Relaxed structures from a DFT study of these cases:
- a 2-atom Sn cluster on bare MgO(100)
- a single Sn adatom on bare MgO(100)
- a 3-atom Sn cluster on bare MgO(100)
- a 4-atom Sn cluster on bare MgO(100)
- a 5-atom Sn cluster on bare MgO(100)
- a 6-atom Sn cluster on bare MgO(100)

They can include metastable forms and reference structures, such as a clean host or a free molecule. Learned potentials proposed many of the starting structures, and made any amorphous part.

A slab (Mg48O48Sn6), relaxed in r2SCAN+rVV10 with the first 32 atoms held:
102
Lattice="11.8655 0 0 0 11.8655 0 0 0 22.7" pbc="T T F"
O 1.465 1.476 2
O 4.431 1.476 2
O 7.398 1.476 2
O 10.364 1.476 2
Mg 2.948 2.96 2.04
Mg 5.915 2.96 2.04
Mg 8.881 2.96 2.04
Mg 11.847 2.96 2.04
O 1.465 4.443 2
O 4.431 4.443 2
O 7.398 4.443 2
O 10.364 4.443 2
Mg 2.948 5.926 2.04
Mg 5.915 5.926 2.04
Mg 8.881 5.926 2.04
Mg 11.847 5.926 2.04
O 1.465 7.409 2
O 4.431 7.409 2
O 7.398 7.409 2
O 10.364 7.409 2
Mg 2.948 8.892 2.04
Mg 5.915 8.892 2.04
Mg 8.881 8.892 2.04
Mg 11.847 8.892 2.04
O 1.465 10.376 2
O 4.431 10.376 2
O 7.398 10.376 2
O 10.364 10.376 2
Mg 2.948 11.859 2.04
Mg 5.915 11.859 2.04
Mg 8.881 11.859 2.04
Mg 11.847 11.859 2.04
Mg 1.468 1.476 4.118
Mg 4.433 1.478 4.118
Mg 7.397 1.48 4.123
Mg 10.359 1.48 4.121
O 2.945 2.956 4.112
O 5.911 2.956 4.112
O 8.885 2.966 4.128
O 11.847 2.968 4.122
Mg 1.475 4.434 4.117
Mg 4.436 4.442 4.123
Mg 7.386 4.431 4.124
Mg 10.36 4.432 4.123
O 2.941 5.926 4.116
O 5.921 5.93 4.128
O 8.899 5.944 4.142
O 11.831 5.94 4.139
Mg 1.474 7.409 4.122
Mg 4.435 7.404 4.121
Mg 7.387 7.405 4.123
Mg 10.366 7.411 4.077
O 2.943 8.896 4.114
O 5.922 8.892 4.121
O 8.895 8.876 4.139
O 11.834 8.879 4.136
Mg 1.474 10.385 4.114
Mg 4.432 10.378 4.119
Mg 7.389 10.386 4.117
Mg 10.364 10.385 4.122
O 2.949 11.859 4.115
O 5.911 11.856 4.112
O 8.881 11.851 4.116
O 11.851 11.853 4.114
Mg 5.91 -0.001 6.204
Mg 8.877 0.01 6.214
Mg 11.85 0.005 6.202
O 1.469 1.473 6.231
O 4.427 1.472 6.23
O 7.385 1.462 6.209
O 10.376 1.468 6.2
Mg 11.859 2.933 6.214
Mg 2.954 2.955 6.204
Mg 5.906 2.951 6.215
O 1.471 4.432 6.226
O 4.417 4.43 6.21
O 7.387 4.432 6.2
Mg 0.053 5.887 6.202
Mg 2.966 5.922 6.214
Mg 8.829 5.875 6.2
O 1.459 7.413 6.231
O 4.422 7.421 6.201
O 7.42 7.418 6.249
Mg 2.96 8.895 6.202
Mg 5.889 8.903 6.214
Mg 0.04 8.951 6.204
Mg 8.841 8.963 6.202
O 1.476 10.387 6.227
O 4.428 10.379 6.231
O 7.387 10.382 6.226
O 10.367 10.369 6.231
Mg 2.954 11.864 6.202
Mg 8.864 2.925 6.282
O 10.373 4.466 6.254
Mg 5.881 5.91 6.282
O 10.366 7.412 6.424
Sn 10.497 7.54 8.643
Sn 10.355 4.624 8.945
Sn 7.583 7.393 8.957
Sn 7.351 4.385 9.452
Sn 9.148 2.274 9.677
Sn 5.235 6.181 9.682

A slab (Mg48O48Sn6), relaxed in r2SCAN+rVV10 with the first 32 atoms held:
102
Lattice="11.8655 0 0 0 11.8655 0 0 0 22.7" pbc="T T F"
O 1.465 1.476 2
O 4.431 1.476 2
O 7.398 1.476 2
O 10.364 1.476 2
Mg 2.948 2.96 2.04
Mg 5.915 2.96 2.04
Mg 8.881 2.96 2.04
Mg 11.847 2.96 2.04
O 1.465 4.443 2
O 4.431 4.443 2
O 7.398 4.443 2
O 10.364 4.443 2
Mg 2.948 5.926 2.04
Mg 5.915 5.926 2.04
Mg 8.881 5.926 2.04
Mg 11.847 5.926 2.04
O 1.465 7.409 2
O 4.431 7.409 2
O 7.398 7.409 2
O 10.364 7.409 2
Mg 2.948 8.892 2.04
Mg 5.915 8.892 2.04
Mg 8.881 8.892 2.04
Mg 11.847 8.892 2.04
O 1.465 10.376 2
O 4.431 10.376 2
O 7.398 10.376 2
O 10.364 10.376 2
Mg 2.948 11.859 2.04
Mg 5.915 11.859 2.04
Mg 8.881 11.859 2.04
Mg 11.847 11.859 2.04
Mg 1.458 1.482 4.116
Mg 4.424 1.488 4.113
Mg 7.404 1.484 4.119
Mg 10.37 1.483 4.117
O 2.945 2.959 4.11
O 5.916 2.956 4.111
O 8.882 2.958 4.114
O 11.847 2.961 4.112
Mg 1.463 4.445 4.116
Mg 4.429 4.446 4.115
Mg 7.4 4.446 4.117
Mg 10.365 4.445 4.118
O 2.943 5.922 4.108
O 5.917 5.924 4.108
O 8.883 5.925 4.114
O 11.848 5.923 4.11
Mg 1.462 7.404 4.118
Mg 4.424 7.399 4.112
Mg 7.404 7.402 4.122
Mg 10.368 7.404 4.119
O 2.957 8.904 4.129
O 5.918 8.916 4.141
O 8.868 8.904 4.137
O 11.849 8.893 4.113
Mg 1.464 10.373 4.123
Mg 4.426 10.372 4.11
Mg 7.403 10.372 4.101
Mg 10.366 10.373 4.122
O 5.917 11.84 4.143
O 8.867 11.849 4.135
O 2.96 11.851 4.129
O 11.848 11.861 4.116
Mg 2.905 0.035 6.204
Mg 8.931 0.04 6.218
Mg 5.899 0.08 6.198
O 1.459 1.487 6.225
O 4.422 1.491 6.205
O 7.401 1.482 6.224
O 10.372 1.489 6.221
Mg 2.944 2.972 6.196
Mg 5.912 2.98 6.196
Mg 8.884 2.973 6.201
Mg 11.847 2.967 6.199
O 1.465 4.442 6.228
O 4.431 4.44 6.223
O 7.397 4.44 6.227
O 10.364 4.441 6.228
Mg 2.948 5.92 6.205
Mg 5.91 5.912 6.203
Mg 8.885 5.918 6.215
Mg 11.849 5.921 6.2
O 1.457 7.399 6.218
O 4.423 7.392 6.17
O 7.4 7.399 6.202
O 10.381 7.396 6.207
Mg 2.915 8.85 6.236
Mg 5.896 8.805 6.213
Mg 11.854 8.886 6.205
O 1.47 10.378 6.227
O 10.367 10.378 6.208
Mg 11.851 11.862 6.213
Mg 8.931 8.841 6.253
O 4.442 10.375 6.349
O 7.381 10.379 6.383
Sn 7.37 10.485 8.681
Sn 4.378 10.644 8.75
Sn 10.067 10.446 9.367
Sn 5.906 8.046 9.558
Sn 8.803 7.929 9.66
Sn 3.223 8.167 9.774

A slab (Mg48O48Sn6), relaxed in r2SCAN+rVV10 with the first 32 atoms held:
102
Lattice="11.8655 0 0 0 11.8655 0 0 0 22.7" pbc="T T F"
O 1.465 1.476 2
O 4.431 1.476 2
O 7.398 1.476 2
O 10.364 1.476 2
Mg 2.948 2.96 2.04
Mg 5.915 2.96 2.04
Mg 8.881 2.96 2.04
Mg 11.847 2.96 2.04
O 1.465 4.443 2
O 4.431 4.443 2
O 7.398 4.443 2
O 10.364 4.443 2
Mg 2.948 5.926 2.04
Mg 5.915 5.926 2.04
Mg 8.881 5.926 2.04
Mg 11.847 5.926 2.04
O 1.465 7.409 2
O 4.431 7.409 2
O 7.398 7.409 2
O 10.364 7.409 2
Mg 2.948 8.892 2.04
Mg 5.915 8.892 2.04
Mg 8.881 8.892 2.04
Mg 11.847 8.892 2.04
O 1.465 10.376 2
O 4.431 10.376 2
O 7.398 10.376 2
O 10.364 10.376 2
Mg 2.948 11.859 2.04
Mg 5.915 11.859 2.04
Mg 8.881 11.859 2.04
Mg 11.847 11.859 2.04
Mg 1.465 1.475 4.121
Mg 4.431 1.476 4.117
Mg 7.397 1.476 4.12
Mg 10.365 1.475 4.119
O 2.949 2.959 4.115
O 5.914 2.959 4.116
O 8.88 2.963 4.116
O 11.848 2.963 4.117
Mg 1.472 4.436 4.116
Mg 4.431 4.441 4.119
Mg 7.391 4.436 4.116
Mg 10.364 4.438 4.122
O 2.948 5.924 4.116
O 5.917 5.925 4.117
O 8.89 5.935 4.13
O 11.836 5.934 4.129
Mg 1.471 7.41 4.12
Mg 4.43 7.411 4.119
Mg 7.392 7.41 4.122
Mg 10.365 7.41 4.09
O 2.948 8.893 4.118
O 5.917 8.893 4.117
O 8.888 8.88 4.13
O 11.837 8.882 4.129
Mg 1.472 10.383 4.117
Mg 4.43 10.376 4.121
Mg 7.391 10.383 4.116
Mg 10.365 10.381 4.119
O 2.95 11.861 4.114
O 5.914 11.86 4.116
O 8.879 11.858 4.117
O 11.848 11.858 4.118
Mg 8.881 0.004 6.209
Mg 11.848 0.006 6.221
O 1.466 1.479 6.232
O 4.432 1.477 6.233
O 7.397 1.478 6.233
O 10.362 1.48 6.224
Mg 8.881 2.95 6.202
Mg 11.848 2.949 6.204
Mg 2.951 2.957 6.2
Mg 5.911 2.957 6.2
O 1.474 4.434 6.229
O 4.432 4.443 6.233
O 7.39 4.435 6.231
O 10.363 4.447 6.232
Mg 0.029 5.877 6.199
Mg 2.958 5.926 6.205
Mg 5.905 5.926 6.202
Mg 8.836 5.882 6.197
O 1.46 7.403 6.208
O 4.434 7.407 6.228
O 7.401 7.407 6.229
Mg 0.038 8.945 6.204
Mg 2.959 8.893 6.221
Mg 5.904 8.894 6.206
Mg 8.828 8.938 6.202
O 1.478 10.389 6.215
O 4.433 10.377 6.232
O 7.388 10.385 6.228
O 10.358 10.367 6.207
Mg 2.95 11.862 6.202
Mg 5.911 11.861 6.201
O 10.353 7.395 6.352
Sn 10.489 7.576 8.621
Sn 10.883 10.381 9.419
Sn 1.277 8.282 9.58
Sn 8.704 8.434 10.694
Sn 11.149 6.064 10.963
Sn 11.349 8.793 11.92

A slab (Mg48O48Sn6), relaxed in r2SCAN+rVV10 with the first 32 atoms held:
102
Lattice="11.8655 0 0 0 11.8655 0 0 0 22.7" pbc="T T F"
O 1.465 1.476 2
O 4.431 1.476 2
O 7.398 1.476 2
O 10.364 1.476 2
Mg 2.948 2.96 2.04
Mg 5.915 2.96 2.04
Mg 8.881 2.96 2.04
Mg 11.847 2.96 2.04
O 1.465 4.443 2
O 4.431 4.443 2
O 7.398 4.443 2
O 10.364 4.443 2
Mg 2.948 5.926 2.04
Mg 5.915 5.926 2.04
Mg 8.881 5.926 2.04
Mg 11.847 5.926 2.04
O 1.465 7.409 2
O 4.431 7.409 2
O 7.398 7.409 2
O 10.364 7.409 2
Mg 2.948 8.892 2.04
Mg 5.915 8.892 2.04
Mg 8.881 8.892 2.04
Mg 11.847 8.892 2.04
O 1.465 10.376 2
O 4.431 10.376 2
O 7.398 10.376 2
O 10.364 10.376 2
Mg 2.948 11.859 2.04
Mg 5.915 11.859 2.04
Mg 8.881 11.859 2.04
Mg 11.847 11.859 2.04
O 2.931 0.01 4.148
O 11.864 0.004 4.141
Mg 1.462 1.479 4.089
Mg 4.444 1.472 4.12
Mg 7.394 1.47 4.123
Mg 10.353 1.478 4.12
O 2.937 2.943 4.141
O 11.859 2.948 4.136
O 5.905 2.958 4.125
O 8.885 2.964 4.114
Mg 7.399 4.446 4.118
Mg 1.464 4.454 4.12
Mg 4.44 4.453 4.118
Mg 10.355 4.452 4.114
O 2.948 5.919 4.116
O 5.919 5.922 4.112
O 8.881 5.926 4.114
O 11.843 5.922 4.114
Mg 1.471 7.413 4.124
Mg 4.432 7.413 4.124
Mg 7.397 7.41 4.118
Mg 10.361 7.408 4.118
O 2.942 8.9 4.13
O 5.919 8.888 4.112
O 8.885 8.888 4.112
O 11.849 8.902 4.125
Mg 1.47 10.363 4.12
Mg 4.445 10.362 4.128
Mg 7.394 10.375 4.124
Mg 10.354 10.367 4.118
O 5.907 11.864 4.13
O 8.888 11.858 4.116
O 7.407 1.489 6.203
O 10.368 1.481 6.23
Mg 2.978 3.04 6.204
Mg 5.948 2.978 6.216
Mg 8.871 2.962 6.203
Mg 11.788 3.019 6.206
O 1.46 4.439 6.229
O 7.402 4.447 6.232
O 4.442 4.45 6.226
O 10.352 4.454 6.228
Mg 2.952 5.945 6.217
Mg 5.919 5.933 6.205
Mg 8.876 5.931 6.204
Mg 11.845 5.936 6.203
O 1.453 7.399 6.203
O 4.446 7.393 6.21
O 7.402 7.405 6.232
O 10.36 7.405 6.232
Mg 5.924 8.883 6.218
Mg 8.874 8.887 6.205
Mg 11.829 8.859 6.216
O 4.444 10.363 6.2
O 7.414 10.361 6.21
O 10.357 10.365 6.226
Mg 3.001 11.806 6.203
Mg 11.767 11.829 6.204
Mg 8.862 11.855 6.217
O 4.407 1.486 6.277
Mg 2.975 8.848 6.299
O 1.456 10.4 6.277
Mg 5.959 11.832 6.298
O 1.458 1.483 6.407
Sn 1.334 1.607 8.633
Sn 4.261 1.51 8.88
Sn 1.43 10.546 8.88
Sn 4.428 10.377 9.454
Sn 6.573 0.255 9.685
Sn 2.685 8.233 9.684

A slab (Mg48O48Sn6), relaxed in r2SCAN+rVV10 with the first 32 atoms held:
102
Lattice="11.8655 0 0 0 11.8655 0 0 0 22.7" pbc="T T F"
O 1.465 1.476 2
O 4.431 1.476 2
O 7.398 1.476 2
O 10.364 1.476 2
Mg 2.948 2.96 2.04
Mg 5.915 2.96 2.04
Mg 8.881 2.96 2.04
Mg 11.847 2.96 2.04
O 1.465 4.443 2
O 4.431 4.443 2
O 7.398 4.443 2
O 10.364 4.443 2
Mg 2.948 5.926 2.04
Mg 5.915 5.926 2.04
Mg 8.881 5.926 2.04
Mg 11.847 5.926 2.04
O 1.465 7.409 2
O 4.431 7.409 2
O 7.398 7.409 2
O 10.364 7.409 2
Mg 2.948 8.892 2.04
Mg 5.915 8.892 2.04
Mg 8.881 8.892 2.04
Mg 11.847 8.892 2.04
O 1.465 10.376 2
O 4.431 10.376 2
O 7.398 10.376 2
O 10.364 10.376 2
Mg 2.948 11.859 2.04
Mg 5.915 11.859 2.04
Mg 8.881 11.859 2.04
Mg 11.847 11.859 2.04
Mg 1.468 1.476 4.119
Mg 4.432 1.477 4.118
Mg 7.397 1.48 4.125
Mg 10.358 1.48 4.123
O 2.944 2.955 4.113
O 5.91 2.955 4.113
O 8.886 2.968 4.131
O 11.846 2.969 4.125
Mg 1.476 4.434 4.118
Mg 4.435 4.442 4.125
Mg 7.384 4.429 4.129
Mg 10.36 4.431 4.122
O 2.94 5.926 4.117
O 5.923 5.931 4.13
O 8.898 5.943 4.148
O 11.83 5.938 4.141
Mg 1.476 7.41 4.121
Mg 4.435 7.404 4.123
Mg 7.386 7.405 4.122
Mg 10.366 7.411 4.086
O 2.944 8.896 4.114
O 5.924 8.891 4.124
O 8.893 8.876 4.141
O 11.834 8.88 4.136
Mg 1.475 10.386 4.114
Mg 4.431 10.379 4.119
Mg 7.389 10.386 4.118
Mg 10.365 10.386 4.121
O 2.948 11.859 4.115
O 5.91 11.855 4.113
O 8.88 11.851 4.117
O 11.851 11.854 4.114
Mg 5.909 -0.001 6.206
Mg 8.877 0.012 6.218
Mg 11.85 0.004 6.204
O 1.469 1.472 6.233
O 4.427 1.472 6.232
O 7.383 1.46 6.211
O 10.376 1.466 6.204
Mg 5.904 2.949 6.218
Mg 11.864 2.928 6.217
Mg 2.955 2.954 6.206
O 1.472 4.432 6.227
O 4.415 4.428 6.211
O 7.385 4.43 6.205
Mg 0.06 5.894 6.204
Mg 2.967 5.922 6.218
Mg 8.828 5.875 6.205
O 1.46 7.414 6.23
O 4.422 7.421 6.204
Mg 2.959 8.896 6.204
Mg 5.883 8.908 6.217
Mg 0.041 8.952 6.206
Mg 8.848 8.97 6.204
O 1.476 10.387 6.227
O 4.427 10.38 6.233
O 7.387 10.382 6.228
O 10.368 10.371 6.23
Mg 2.954 11.864 6.205
Mg 8.858 2.918 6.295
O 10.374 4.468 6.271
Mg 5.873 5.904 6.295
O 7.423 7.419 6.268
O 10.369 7.415 6.419
Sn 10.5 7.544 8.644
Sn 10.398 4.618 8.912
Sn 7.575 7.439 8.921
Sn 7.402 4.441 9.461
Sn 9.146 2.301 9.695
Sn 5.261 6.184 9.699

A slab (Mg48O48Sn6), relaxed in r2SCAN+rVV10 with the first 32 atoms held:
102
Lattice="11.8655 0 0 0 11.8655 0 0 0 22.7" pbc="T T F"
O 1.465 1.476 2
O 4.431 1.476 2
O 7.398 1.476 2
O 10.364 1.476 2
Mg 2.948 2.96 2.04
Mg 5.915 2.96 2.04
Mg 8.881 2.96 2.04
Mg 11.847 2.96 2.04
O 1.465 4.443 2
O 4.431 4.443 2
O 7.398 4.443 2
O 10.364 4.443 2
Mg 2.948 5.926 2.04
Mg 5.915 5.926 2.04
Mg 8.881 5.926 2.04
Mg 11.847 5.926 2.04
O 1.465 7.409 2
O 4.431 7.409 2
O 7.398 7.409 2
O 10.364 7.409 2
Mg 2.948 8.892 2.04
Mg 5.915 8.892 2.04
Mg 8.881 8.892 2.04
Mg 11.847 8.892 2.04
O 1.465 10.376 2
O 4.431 10.376 2
O 7.398 10.376 2
O 10.364 10.376 2
Mg 2.948 11.859 2.04
Mg 5.915 11.859 2.04
Mg 8.881 11.859 2.04
Mg 11.847 11.859 2.04
Mg 1.466 1.475 4.121
Mg 4.431 1.476 4.118
Mg 7.397 1.475 4.121
Mg 10.364 1.474 4.119
O 2.949 2.959 4.117
O 5.914 2.959 4.117
O 8.88 2.963 4.118
O 11.848 2.963 4.117
Mg 1.472 4.436 4.116
Mg 4.431 4.441 4.119
Mg 7.391 4.436 4.116
Mg 10.364 4.438 4.122
O 2.947 5.925 4.117
O 5.915 5.924 4.117
O 8.891 5.934 4.129
O 11.838 5.934 4.13
Mg 1.471 7.41 4.121
Mg 4.432 7.411 4.12
Mg 7.391 7.41 4.121
Mg 10.364 7.41 4.094
O 2.946 8.893 4.119
O 5.915 8.893 4.119
O 8.89 8.882 4.131
O 11.839 8.882 4.132
Mg 1.472 10.383 4.118
Mg 4.432 10.376 4.122
Mg 7.391 10.383 4.118
Mg 10.364 10.38 4.12
O 2.95 11.86 4.117
O 5.913 11.861 4.116
O 8.88 11.857 4.12
O 11.849 11.857 4.119
Mg 8.878 0.009 6.221
Mg 11.85 0.008 6.218
O 1.467 1.479 6.233
O 4.431 1.477 6.234
O 7.396 1.48 6.233
O 10.365 1.481 6.22
Mg 2.951 2.956 6.202
Mg 5.911 2.957 6.202
Mg 8.88 2.95 6.205
Mg 11.847 2.95 6.204
O 1.473 4.435 6.231
O 4.431 4.443 6.234
O 7.39 4.434 6.23
O 10.364 4.448 6.234
Mg 0.027 5.882 6.198
Mg 2.958 5.926 6.204
Mg 5.905 5.926 6.204
Mg 8.835 5.88 6.198
O 1.463 7.405 6.223
O 4.431 7.408 6.231
O 7.399 7.403 6.215
Mg 0.041 8.936 6.208
Mg 2.959 8.893 6.211
Mg 5.904 8.894 6.217
Mg 8.82 8.937 6.209
O 1.476 10.386 6.226
O 4.431 10.377 6.233
O 7.386 10.388 6.22
O 10.366 10.364 6.212
Mg 2.952 11.861 6.204
Mg 5.912 11.862 6.204
O 10.368 7.392 6.348
Sn 10.32 7.607 8.621
Sn 10.229 10.519 9.244
Sn 7.91 8.583 9.853
Sn 0.602 8.616 10.235
Sn 10.086 6.329 11.174
Sn 10.039 9.102 11.891

A slab (Mg48O48Sn6), relaxed in r2SCAN+rVV10 with the first 32 atoms held:
102
Lattice="11.8655 0 0 0 11.8655 0 0 0 22.7" pbc="T T F"
O 1.465 1.476 2
O 4.431 1.476 2
O 7.398 1.476 2
O 10.364 1.476 2
Mg 2.948 2.96 2.04
Mg 5.915 2.96 2.04
Mg 8.881 2.96 2.04
Mg 11.847 2.96 2.04
O 1.465 4.443 2
O 4.431 4.443 2
O 7.398 4.443 2
O 10.364 4.443 2
Mg 2.948 5.926 2.04
Mg 5.915 5.926 2.04
Mg 8.881 5.926 2.04
Mg 11.847 5.926 2.04
O 1.465 7.409 2
O 4.431 7.409 2
O 7.398 7.409 2
O 10.364 7.409 2
Mg 2.948 8.892 2.04
Mg 5.915 8.892 2.04
Mg 8.881 8.892 2.04
Mg 11.847 8.892 2.04
O 1.465 10.376 2
O 4.431 10.376 2
O 7.398 10.376 2
O 10.364 10.376 2
Mg 2.948 11.859 2.04
Mg 5.915 11.859 2.04
Mg 8.881 11.859 2.04
Mg 11.847 11.859 2.04
Mg 1.472 1.483 4.116
Mg 4.431 1.478 4.119
Mg 7.391 1.483 4.116
Mg 10.364 1.481 4.122
O 2.949 2.96 4.117
O 5.914 2.96 4.117
O 8.88 2.956 4.118
O 11.848 2.956 4.118
Mg 1.466 4.444 4.122
Mg 4.431 4.444 4.118
Mg 7.397 4.444 4.121
Mg 10.365 4.445 4.12
O 2.95 5.923 4.116
O 5.914 5.925 4.117
O 8.879 5.927 4.119
O 11.848 5.927 4.12
Mg 1.472 7.401 4.118
Mg 4.43 7.409 4.122
Mg 7.391 7.402 4.118
Mg 10.365 7.404 4.12
O 2.948 8.892 4.119
O 5.917 8.892 4.119
O 8.889 8.903 4.131
O 11.838 8.903 4.131
Mg 1.471 10.374 4.12
Mg 4.43 10.374 4.119
Mg 7.392 10.375 4.122
Mg 10.364 10.374 4.093
O 2.948 11.861 4.116
O 5.917 11.86 4.118
O 8.89 11.85 4.13
O 11.836 11.851 4.13
Mg 0.028 0.04 6.198
Mg 8.836 0.038 6.199
O 1.473 1.485 6.23
O 4.432 1.477 6.234
O 7.39 1.484 6.231
O 10.364 1.471 6.233
Mg 2.951 2.963 6.202
Mg 5.912 2.963 6.202
Mg 8.881 2.969 6.204
Mg 11.848 2.969 6.205
O 1.467 4.439 6.233
O 4.432 4.442 6.234
O 7.397 4.441 6.234
O 10.363 4.439 6.222
Mg 2.951 5.923 6.204
Mg 5.911 5.923 6.204
Mg 8.879 5.913 6.215
Mg 11.849 5.911 6.223
O 1.478 7.396 6.218
O 4.433 7.408 6.233
O 7.387 7.399 6.227
O 10.36 7.42 6.21
Mg 0.042 8.844 6.207
Mg 8.825 8.848 6.206
Mg 2.959 8.892 6.22
Mg 5.904 8.891 6.21
O 1.462 10.382 6.212
O 4.433 10.377 6.231
O 7.4 10.378 6.227
Mg 2.957 11.858 6.205
Mg 5.905 11.859 6.204
O 10.356 10.392 6.351
Sn 10.447 10.188 8.622
Sn 10.649 7.311 9.308
Sn 1.101 9.303 9.72
Sn 8.452 9.225 10.444
Sn 10.888 11.541 11.107
Sn 10.992 8.78 11.905

A slab (Mg48O48Sn6), relaxed in PBEsol with the first 32 atoms held:
102
Lattice="11.8655 0 0 0 11.8655 0 0 0 22.7" pbc="T T F"
O 1.465 1.476 2
O 4.431 1.476 2
O 7.398 1.476 2
O 10.364 1.476 2
Mg 2.948 2.96 2.04
Mg 5.915 2.96 2.04
Mg 8.881 2.96 2.04
Mg 11.847 2.96 2.04
O 1.465 4.443 2
O 4.431 4.443 2
O 7.398 4.443 2
O 10.364 4.443 2
Mg 2.948 5.926 2.04
Mg 5.915 5.926 2.04
Mg 8.881 5.926 2.04
Mg 11.847 5.926 2.04
O 1.465 7.409 2
O 4.431 7.409 2
O 7.398 7.409 2
O 10.364 7.409 2
Mg 2.948 8.892 2.04
Mg 5.915 8.892 2.04
Mg 8.881 8.892 2.04
Mg 11.847 8.892 2.04
O 1.465 10.376 2
O 4.431 10.376 2
O 7.398 10.376 2
O 10.364 10.376 2
Mg 2.948 11.859 2.04
Mg 5.915 11.859 2.04
Mg 8.881 11.859 2.04
Mg 11.847 11.859 2.04
Mg 1.463 1.478 4.101
Mg 4.443 1.471 4.134
Mg 7.393 1.47 4.138
Mg 10.354 1.477 4.134
O 11.859 2.948 4.148
O 5.905 2.958 4.138
O 8.885 2.963 4.126
Mg 7.398 4.445 4.132
Mg 1.464 4.453 4.134
Mg 4.439 4.452 4.132
Mg 10.355 4.452 4.127
O 2.948 5.919 4.13
O 5.919 5.922 4.125
O 8.881 5.926 4.127
O 11.844 5.922 4.126
Mg 1.472 7.414 4.138
Mg 4.431 7.414 4.138
Mg 7.397 7.41 4.131
Mg 10.362 7.409 4.132
O 2.943 8.901 4.146
O 5.918 8.888 4.127
O 8.885 8.888 4.125
O 11.849 8.902 4.138
Mg 1.47 10.364 4.134
Mg 4.444 10.363 4.145
Mg 7.393 10.376 4.139
Mg 10.355 10.367 4.132
O 5.906 11.863 4.146
O 8.888 11.858 4.13
O 2.932 0.009 4.165
O 11.864 0.004 4.155
O 2.937 2.943 4.155
O 7.41 1.49 6.232
Mg 2.976 3.038 6.232
Mg 5.947 2.977 6.244
Mg 8.871 2.963 6.225
Mg 11.79 3.017 6.229
Mg 2.952 5.944 6.242
Mg 5.921 5.932 6.227
Mg 8.876 5.931 6.226
Mg 11.843 5.935 6.225
O 1.452 7.397 6.232
O 4.448 7.391 6.239
Mg 5.926 8.88 6.245
Mg 8.875 8.886 6.227
Mg 11.83 8.86 6.245
O 4.446 10.361 6.24
O 7.415 10.359 6.239
Mg 2.998 11.809 6.24
Mg 11.769 11.831 6.232
Mg 8.863 11.855 6.242
O 4.407 1.488 6.305
O 10.367 1.482 6.26
O 1.459 4.44 6.26
O 7.403 4.448 6.261
O 4.443 4.451 6.256
O 10.352 4.455 6.255
O 7.403 7.404 6.259
O 10.359 7.404 6.261
Mg 2.972 8.847 6.335
O 1.453 10.4 6.305
O 10.356 10.364 6.256
Mg 5.96 11.835 6.335
O 1.456 1.485 6.429
Sn 1.337 1.605 8.665
Sn 4.257 1.513 8.9
Sn 1.428 10.55 8.9
Sn 4.437 10.369 9.378
Sn 6.573 0.249 9.681
Sn 2.691 8.234 9.68

A slab (Mg48O48Sn6), relaxed in rev-vdW-DF2 with the first 32 atoms held:
102
Lattice="11.8655 0 0 0 11.8655 0 0 0 22.7" pbc="T T F"
O 1.465 1.476 2
O 4.431 1.476 2
O 7.398 1.476 2
O 10.364 1.476 2
Mg 2.948 2.96 2.04
Mg 5.915 2.96 2.04
Mg 8.881 2.96 2.04
Mg 11.847 2.96 2.04
O 1.465 4.443 2
O 4.431 4.443 2
O 7.398 4.443 2
O 10.364 4.443 2
Mg 2.948 5.926 2.04
Mg 5.915 5.926 2.04
Mg 8.881 5.926 2.04
Mg 11.847 5.926 2.04
O 1.465 7.409 2
O 4.431 7.409 2
O 7.398 7.409 2
O 10.364 7.409 2
Mg 2.948 8.892 2.04
Mg 5.915 8.892 2.04
Mg 8.881 8.892 2.04
Mg 11.847 8.892 2.04
O 1.465 10.376 2
O 4.431 10.376 2
O 7.398 10.376 2
O 10.364 10.376 2
Mg 2.948 11.859 2.04
Mg 5.915 11.859 2.04
Mg 8.881 11.859 2.04
Mg 11.847 11.859 2.04
Mg 1.465 1.477 4.099
O 8.886 2.963 4.145
Mg 7.398 4.445 4.149
Mg 4.439 4.451 4.149
Mg 10.356 4.451 4.145
O 2.948 5.919 4.147
O 5.918 5.923 4.144
O 8.881 5.926 4.146
O 11.844 5.921 4.145
Mg 7.396 7.411 4.149
Mg 10.362 7.409 4.149
O 5.918 8.889 4.144
O 8.883 8.889 4.144
Mg 10.356 10.368 4.149
O 8.888 11.859 4.147
O 2.93 0.011 4.178
O 11.864 0.008 4.172
Mg 4.442 1.471 4.153
Mg 7.393 1.471 4.155
Mg 10.354 1.477 4.153
O 2.933 2.943 4.171
O 11.861 2.945 4.169
O 5.908 2.96 4.152
Mg 1.465 4.452 4.153
Mg 1.471 7.414 4.155
Mg 4.431 7.414 4.156
O 2.945 8.899 4.157
O 11.847 8.899 4.152
Mg 1.47 10.365 4.153
Mg 4.441 10.366 4.162
Mg 7.393 10.376 4.156
O 5.908 11.862 4.157
O 4.411 1.486 6.309
O 7.407 1.486 6.267
O 10.37 1.48 6.292
Mg 2.981 3.023 6.267
Mg 5.939 2.971 6.277
Mg 8.871 2.962 6.264
Mg 11.797 3.01 6.266
O 1.462 4.436 6.293
O 7.401 4.446 6.293
O 4.441 4.45 6.287
O 10.355 4.452 6.289
Mg 2.952 5.941 6.275
Mg 5.919 5.931 6.266
Mg 8.876 5.931 6.266
Mg 11.845 5.935 6.264
O 1.455 7.399 6.267
O 4.443 7.396 6.274
O 7.402 7.405 6.293
O 10.361 7.406 6.294
Mg 5.923 8.884 6.278
Mg 8.876 8.888 6.266
Mg 11.836 8.868 6.277
O 1.456 10.396 6.312
O 4.443 10.364 6.271
O 7.41 10.364 6.274
O 10.357 10.366 6.287
Mg 2.994 11.814 6.278
Mg 11.783 11.827 6.267
Mg 8.865 11.855 6.275
Mg 2.964 8.861 6.355
Mg 5.945 11.844 6.354
O 1.459 1.482 6.517
Sn 1.325 1.614 8.786
Sn 4.269 1.524 9.098
Sn 1.415 10.533 9.092
Sn 4.458 10.345 9.569
Sn 6.629 0.245 9.799
Sn 2.694 8.173 9.795
